Relaxed structures from a DFT study of benzotriazole adsorbed on Ir(111), with a quarter layer of O in fcc hollows (2×2)

They can include metastable forms and reference structures, such as a clean host or a free molecule. Learned potentials proposed many of the starting structures, and made any amorphous part.

A slab (C6H5Ir64N3O4), relaxed in r2SCAN+rVV10 with the first 32 atoms held:
82
Lattice="10.8437 0 0 -5.4218 9.3909 0 0 0 29" pbc="T T F"
Ir 0 1.565 5
Ir 2.711 1.565 5
Ir 5.422 1.565 5
Ir 8.133 1.565 5
Ir -1.355 3.913 5
Ir 1.355 3.913 5
Ir 4.066 3.913 5
Ir 6.777 3.913 5
Ir -2.711 6.261 5
Ir 0 6.261 5
Ir 2.711 6.261 5
Ir 5.422 6.261 5
Ir -4.066 8.608 5
Ir -1.355 8.608 5
Ir 1.355 8.608 5
Ir 4.066 8.608 5
Ir 1.355 0.783 7.213
Ir 4.066 0.783 7.213
Ir 6.777 0.783 7.213
Ir 9.488 0.783 7.213
Ir 0 3.13 7.213
Ir 2.711 3.13 7.213
Ir 5.422 3.13 7.213
Ir 8.133 3.13 7.213
Ir -1.355 5.478 7.213
Ir 1.355 5.478 7.213
Ir 4.066 5.478 7.213
Ir 6.777 5.478 7.213
Ir -2.711 7.826 7.213
Ir 0 7.826 7.213
Ir 2.711 7.826 7.213
Ir 5.422 7.826 7.213
Ir -1.353 2.349 9.381
Ir 1.36 2.349 9.404
Ir 4.074 2.348 9.383
Ir 6.782 2.342 9.395
Ir -2.703 4.692 9.378
Ir 0 4.692 9.378
Ir 2.718 4.693 9.375
Ir 5.422 4.693 9.381
Ir -4.063 7.044 9.382
Ir -1.347 7.043 9.399
Ir 4.065 7.043 9.401
Ir 1.359 7.053 9.401
Ir -5.416 9.386 9.379
Ir -2.708 9.386 9.383
Ir 0.011 9.384 9.396
Ir 2.706 9.384 9.403
Ir 0.057 1.595 11.635
Ir 2.652 1.599 11.636
Ir 5.473 1.618 11.621
Ir 8.084 1.614 11.617
Ir 1.357 3.847 11.625
Ir -1.349 3.913 11.56
Ir 4.065 3.914 11.557
Ir 6.779 3.857 11.629
Ir -2.661 6.287 11.631
Ir -0.062 6.281 11.609
Ir 2.773 6.279 11.61
Ir 5.372 6.289 11.635
Ir -1.373 8.537 11.628
Ir 4.085 8.545 11.627
Ir -4.065 8.607 11.558
Ir 1.358 8.612 11.678
O 4.067 0.779 12.831
O 9.488 0.782 12.837
O 6.779 5.476 12.85
O 1.355 5.475 12.872
N 1.353 8.717 13.72
H 1.35 6.697 14.101
N 6.776 0.423 14.41
N 1.349 7.634 14.526
C 6.774 0.063 15.725
C 1.349 8.048 15.814
H 6.777 1.936 16.802
C 6.774 0.856 16.875
C 1.347 7.377 17.036
H 1.345 6.297 17.098
C 6.772 0.195 18.085
C 1.347 8.177 18.161
H 6.772 0.766 19.005
H 1.346 7.709 19.138

A slab (C6H5Ir64N3O4), relaxed in r2SCAN+rVV10 with the first 32 atoms held:
82
Lattice="10.8437 0 0 -5.4218 9.3909 0 0 0 29" pbc="T T F"
Ir 0 1.565 5
Ir 2.711 1.565 5
Ir 5.422 1.565 5
Ir 8.133 1.565 5
Ir -1.355 3.913 5
Ir 1.355 3.913 5
Ir 4.066 3.913 5
Ir 6.777 3.913 5
Ir -2.711 6.261 5
Ir 0 6.261 5
Ir 2.711 6.261 5
Ir 5.422 6.261 5
Ir -4.066 8.608 5
Ir -1.355 8.608 5
Ir 1.355 8.608 5
Ir 4.066 8.608 5
Ir 1.355 0.783 7.213
Ir 4.066 0.783 7.213
Ir 6.777 0.783 7.213
Ir 9.488 0.783 7.213
Ir 0 3.13 7.213
Ir 2.711 3.13 7.213
Ir 5.422 3.13 7.213
Ir 8.133 3.13 7.213
Ir -1.355 5.478 7.213
Ir 1.355 5.478 7.213
Ir 4.066 5.478 7.213
Ir 6.777 5.478 7.213
Ir -2.711 7.826 7.213
Ir 0 7.826 7.213
Ir 2.711 7.826 7.213
Ir 5.422 7.826 7.213
Ir 8.13 0.001 9.373
Ir -1.35 2.346 9.38
Ir 4.068 2.346 9.387
Ir 6.778 2.344 9.406
Ir 1.364 2.35 9.431
Ir -2.703 4.694 9.373
Ir -0.007 4.69 9.385
Ir 2.704 4.7 9.411
Ir 5.426 4.688 9.377
Ir -4.053 7.045 9.376
Ir -1.345 7.04 9.44
Ir 1.348 7.04 9.386
Ir 4.089 7.046 9.392
Ir -2.7 9.389 9.383
Ir 0.022 9.374 9.406
Ir 5.417 9.384 9.398
Ir -1.359 3.904 11.535
Ir 2.775 6.258 11.546
Ir 0.048 1.571 11.608
Ir 2.682 1.569 11.631
Ir 5.473 1.589 11.635
Ir 8.08 1.622 11.639
Ir 1.367 3.894 11.633
Ir 4.054 3.927 11.559
Ir 6.771 3.863 11.63
Ir 5.448 6.244 11.615
Ir -2.691 6.286 11.622
Ir -0.038 6.252 11.65
Ir -4.061 8.604 11.57
Ir -1.36 8.576 11.626
Ir 1.365 8.588 11.614
Ir 4.123 8.557 11.697
O 4.083 0.799 12.902
O 9.479 0.854 12.877
O 6.796 5.449 12.91
O 2.67 7.757 12.945
N 0.498 5.722 13.542
N 1.148 4.573 13.586
H 2.917 2.632 14.679
N 0.697 6.381 14.687
H 0.403 7.348 14.721
C 1.818 4.49 14.772
C 2.689 3.518 15.261
C 1.539 5.669 15.492
C 3.253 3.772 16.495
C 2.099 5.915 16.741
H 3.951 3.059 16.915
C 2.961 4.944 17.22
H 1.893 6.821 17.293
H 3.44 5.097 18.179

A slab (C6H5Ir64N3O4), relaxed in r2SCAN+rVV10 with the first 32 atoms held:
82
Lattice="10.8437 0 0 -5.4218 9.3909 0 0 0 29" pbc="T T F"
Ir 0 1.565 5
Ir 2.711 1.565 5
Ir 5.422 1.565 5
Ir 8.133 1.565 5
Ir -1.355 3.913 5
Ir 1.355 3.913 5
Ir 4.066 3.913 5
Ir 6.777 3.913 5
Ir -2.711 6.261 5
Ir 0 6.261 5
Ir 2.711 6.261 5
Ir 5.422 6.261 5
Ir -4.066 8.608 5
Ir -1.355 8.608 5
Ir 1.355 8.608 5
Ir 4.066 8.608 5
Ir 1.355 0.783 7.213
Ir 4.066 0.783 7.213
Ir 6.777 0.783 7.213
Ir 9.488 0.783 7.213
Ir 0 3.13 7.213
Ir 2.711 3.13 7.213
Ir 5.422 3.13 7.213
Ir 8.133 3.13 7.213
Ir -1.355 5.478 7.213
Ir 1.355 5.478 7.213
Ir 4.066 5.478 7.213
Ir 6.777 5.478 7.213
Ir -2.711 7.826 7.213
Ir 0 7.826 7.213
Ir 2.711 7.826 7.213
Ir 5.422 7.826 7.213
Ir -0.001 4.688 9.344
Ir 0.008 -0.001 9.36
Ir 2.72 0.001 9.381
Ir 1.367 2.341 9.422
Ir 6.781 2.342 9.413
Ir -1.352 2.355 9.396
Ir 4.077 2.35 9.385
Ir -2.699 4.684 9.394
Ir 2.713 4.705 9.427
Ir 5.422 4.69 9.388
Ir -4.059 7.036 9.371
Ir -1.358 7.045 9.414
Ir 1.346 7.041 9.408
Ir 4.071 7.042 9.414
Ir 0.019 9.38 9.405
Ir 2.709 9.383 9.385
Ir 0.038 1.535 11.617
Ir 2.692 1.579 11.63
Ir 5.464 1.602 11.64
Ir 8.105 1.602 11.628
Ir -1.324 3.913 11.614
Ir 1.369 3.892 11.622
Ir 4.047 3.92 11.573
Ir 6.778 3.865 11.634
Ir -0.05 6.239 11.56
Ir -2.712 6.297 11.614
Ir 2.753 6.27 11.648
Ir 5.414 6.282 11.627
Ir -4.051 8.611 11.561
Ir -1.365 8.568 11.611
Ir 1.363 8.599 11.631
Ir 4.131 8.598 11.58
O 4.093 0.767 12.913
O 9.478 0.778 12.896
O 0.037 4.71 12.939
O 6.779 5.464 12.896
N 1.601 7.968 13.532
N 2.247 6.812 13.595
N 0.858 8.116 14.636
H 0.195 8.882 14.648
H 2.953 4.302 14.714
C 1.905 6.185 14.759
C 2.273 4.941 15.264
C 0.989 7.018 15.434
C 1.693 4.57 16.461
C 0.415 6.646 16.645
H 1.93 3.604 16.887
C 0.783 5.406 17.136
H -0.296 7.278 17.16
H 0.349 5.062 18.065

A slab (C6H5Ir64N3O4), relaxed in r2SCAN+rVV10 with the first 32 atoms held:
82
Lattice="10.8437 0 0 -5.4218 9.3909 0 0 0 29" pbc="T T F"
Ir 0 1.565 5
Ir 2.711 1.565 5
Ir 5.422 1.565 5
Ir 8.133 1.565 5
Ir -1.355 3.913 5
Ir 1.355 3.913 5
Ir 4.066 3.913 5
Ir 6.777 3.913 5
Ir -2.711 6.261 5
Ir 0 6.261 5
Ir 2.711 6.261 5
Ir 5.422 6.261 5
Ir -4.066 8.608 5
Ir -1.355 8.608 5
Ir 1.355 8.608 5
Ir 4.066 8.608 5
Ir 1.355 0.783 7.213
Ir 4.066 0.783 7.213
Ir 6.777 0.783 7.213
Ir 9.488 0.783 7.213
Ir 0 3.13 7.213
Ir 2.711 3.13 7.213
Ir 5.422 3.13 7.213
Ir 8.133 3.13 7.213
Ir -1.355 5.478 7.213
Ir 1.355 5.478 7.213
Ir 4.066 5.478 7.213
Ir 6.777 5.478 7.213
Ir -2.711 7.826 7.213
Ir 0 7.826 7.213
Ir 2.711 7.826 7.213
Ir 5.422 7.826 7.213
Ir 0.002 0.005 9.37
Ir 2.712 0.001 9.373
Ir 5.433 0.001 9.361
Ir 8.138 0.015 9.399
Ir -1.356 2.349 9.412
Ir 6.799 2.342 9.444
Ir 1.357 2.353 9.4
Ir 4.072 2.354 9.37
Ir -2.697 4.685 9.443
Ir -0.02 4.683 9.414
Ir 2.705 4.697 9.368
Ir 5.435 4.677 9.4
Ir -4.048 7.038 9.398
Ir -1.353 7.04 9.418
Ir 4.065 7.042 9.393
Ir 1.349 7.051 9.371
Ir 4.06 3.934 11.541
Ir 5.369 6.285 11.54
Ir -4.073 8.608 11.533
Ir 0.099 1.601 11.613
Ir 2.674 1.595 11.632
Ir 5.4 1.564 11.562
Ir 1.348 3.872 11.634
Ir -2.711 6.343 11.569
Ir -0.001 6.302 11.602
Ir 2.734 6.296 11.616
Ir 4.054 8.502 11.599
Ir -1.336 8.611 11.597
Ir 1.346 8.624 11.555
Ir 6.72 3.963 11.655
Ir 8.039 1.591 11.783
Ir -1.378 3.952 11.794
O 9.612 0.671 12.789
O 4.044 0.791 12.921
O 1.37 5.479 12.883
O -2.818 6.542 13.55
C 7.948 2.268 13.823
C -1.643 3.078 13.842
C -1.603 4.489 13.894
C 6.769 4.503 13.893
C 6.766 3.093 13.996
H -0.748 2.532 14.105
H -0.679 4.949 14.234
C -2.837 5.316 14.192
N 5.495 4.938 14.281
H 7.98 1.364 14.426
H 5.045 1.896 14.409
N 5.529 2.789 14.454
N 4.762 3.923 14.548
H -2.847 5.531 15.276

A slab (C6H5Ir64N3O4), relaxed in rev-vdW-DF2 with the first 32 atoms held:
82
Lattice="10.9141 0 0 -5.4571 9.4519 0 0 0 29.1885" pbc="T T F"
Ir 0 1.575 5.033
Ir 2.729 1.575 5.033
Ir 5.457 1.575 5.033
Ir 8.186 1.575 5.033
Ir -1.364 3.938 5.033
Ir 1.364 3.938 5.033
Ir 4.092 3.938 5.033
Ir 6.821 3.938 5.033
Ir -2.729 6.302 5.033
Ir 0 6.302 5.033
Ir 2.729 6.302 5.033
Ir 5.457 6.302 5.033
Ir -4.092 8.664 5.033
Ir -1.364 8.664 5.033
Ir 1.364 8.664 5.033
Ir 4.092 8.664 5.033
Ir 1.364 0.788 7.26
Ir 4.092 0.788 7.26
Ir 6.821 0.788 7.26
Ir 9.55 0.788 7.26
Ir 0 3.15 7.26
Ir 2.729 3.15 7.26
Ir 5.457 3.15 7.26
Ir 8.186 3.15 7.26
Ir -1.364 5.514 7.26
Ir 1.364 5.514 7.26
Ir 4.092 5.514 7.26
Ir 6.821 5.514 7.26
Ir -2.729 7.877 7.26
Ir 0 7.877 7.26
Ir 2.729 7.877 7.26
Ir 5.457 7.877 7.26
Ir -1.363 2.364 9.443
Ir 4.099 2.363 9.444
Ir -2.723 4.723 9.44
Ir 0 4.723 9.44
Ir 2.734 4.724 9.437
Ir 5.458 4.724 9.443
Ir -4.09 7.089 9.443
Ir -5.453 9.447 9.44
Ir -2.726 9.448 9.444
Ir 1.368 2.365 9.471
Ir 6.825 2.359 9.463
Ir -1.357 7.089 9.466
Ir 1.366 7.1 9.463
Ir 4.091 7.089 9.467
Ir 0.011 9.446 9.459
Ir 2.721 9.445 9.465
Ir -1.359 3.938 11.634
Ir 4.092 3.94 11.631
Ir -4.092 8.663 11.633
Ir 0.052 1.603 11.707
Ir 2.675 1.605 11.71
Ir 5.502 1.625 11.693
Ir 8.142 1.62 11.69
Ir 1.365 3.878 11.697
Ir 6.823 3.886 11.701
Ir -2.684 6.325 11.703
Ir -0.059 6.317 11.678
Ir 2.787 6.315 11.679
Ir 5.412 6.327 11.708
Ir -1.383 8.6 11.701
Ir 4.111 8.607 11.699
Ir 1.366 8.666 11.754
O 4.092 0.784 12.927
O 9.551 0.787 12.932
O 6.823 5.511 12.942
O 1.364 5.512 12.965
N 1.36 8.761 13.811
H 1.359 6.724 14.19
N 6.817 0.409 14.511
N 1.357 7.671 14.619
C 6.815 0.043 15.829
C 1.357 8.082 15.912
H 6.816 1.92 16.919
C 6.815 0.833 16.988
C 1.354 7.404 17.137
H 1.353 6.316 17.195
C 6.812 0.164 18.2
C 1.354 8.202 18.271
H 6.812 0.735 19.129
H 1.352 7.726 19.252

A slab (C6H5Ir64N3O4), relaxed in vdW-DF2 with the first 32 atoms held:
82
Lattice="11.2731 0 0 -5.6365 9.7628 0 0 0 30.1484" pbc="T T F"
Ir 0 1.627 5.198
Ir 2.818 1.627 5.198
Ir 5.637 1.627 5.198
Ir 8.455 1.627 5.198
Ir -1.409 4.068 5.198
Ir 1.409 4.068 5.198
Ir 4.227 4.068 5.198
Ir 7.045 4.068 5.198
Ir -2.818 6.509 5.198
Ir 0 6.509 5.198
Ir 2.818 6.509 5.198
Ir 5.637 6.509 5.198
Ir -4.227 8.949 5.198
Ir -1.409 8.949 5.198
Ir 1.409 8.949 5.198
Ir 4.227 8.949 5.198
Ir 1.409 0.814 7.499
Ir 4.227 0.814 7.499
Ir 7.045 0.814 7.499
Ir 9.864 0.814 7.499
Ir 0 3.254 7.499
Ir 2.818 3.254 7.499
Ir 5.637 3.254 7.499
Ir 8.455 3.254 7.499
Ir -1.409 5.695 7.499
Ir 1.409 5.695 7.499
Ir 4.227 5.695 7.499
Ir 7.045 5.695 7.499
Ir -2.818 8.136 7.499
Ir 0 8.136 7.499
Ir 2.818 8.136 7.499
Ir 5.637 8.136 7.499
Ir -1.409 2.44 9.742
Ir 4.233 2.439 9.745
Ir -2.81 4.878 9.737
Ir 0 4.88 9.739
Ir 2.825 4.879 9.736
Ir 5.637 4.881 9.741
Ir -4.226 7.323 9.743
Ir -5.632 9.758 9.74
Ir -2.816 9.76 9.746
Ir 1.41 2.443 9.774
Ir 7.046 2.437 9.763
Ir -1.405 7.324 9.763
Ir 1.41 7.332 9.769
Ir 4.223 7.325 9.765
Ir 0.013 9.754 9.763
Ir 2.809 9.756 9.773
Ir -1.402 4.066 12.005
Ir 4.228 4.066 12.002
Ir -4.225 8.949 12.002
Ir 0.096 1.685 12.116
Ir 2.715 1.69 12.115
Ir 5.727 1.705 12.095
Ir 8.363 1.705 12.091
Ir 1.411 3.966 12.113
Ir 7.048 3.979 12.108
Ir -2.742 6.547 12.109
Ir -0.111 6.543 12.08
Ir 2.924 6.538 12.08
Ir 5.554 6.553 12.112
Ir -1.431 8.828 12.104
Ir 4.249 8.833 12.102
Ir 1.413 8.946 12.141
O 4.227 0.808 13.227
O 9.862 0.81 13.233
O 1.407 5.703 13.285
O 7.045 5.696 13.28
N 1.412 9.001 14.282
H 1.418 6.949 14.65
N 7.058 0.324 15.019
N 1.423 7.879 15.084
C 1.441 9.687 16.337
C 1.443 8.269 16.391
C 7.097 0.692 17.517
H 7.096 1.772 17.472
H 1.467 6.486 17.643
C 1.464 7.566 17.608
C 1.481 9.762 18.72
C 1.483 8.341 18.762
H 7.132 0.547 19.652
H 1.499 7.848 19.726
